Relaxed crystal structures

K2Ta5O9 (P4/mmm), relaxed in r2SCAN:
{"group": "P4/mmm", "cell": {"a": 4.1, "c": 12.19}, "sites": [["K", "2g", 0, 0, 0.1592], ["Ta", "1c", 0.5, 0.5, 0], ["Ta", "2e", 0, 0.5, 0.5], ["Ta", "2h", 0.5, 0.5, 0.3266], ["O", "1b", 0, 0, 0.5], ["O", "2f", 0, 0.5, 0], ["O", "2h", 0.5, 0.5, 0.162], ["O", "4i", 0, 0.5, 0.3266]]}

K3Ta4O12 (Im-3m), relaxed in r2SCAN:
{"group": "Im-3m", "cell": {"a": 7.951}, "sites": [["K", "6b", 0, 0.5, 0.5], ["Ta", "8c", 0.25, 0.25, 0.25], ["O", "24h", 0, 0.2523, 0.2523]]}
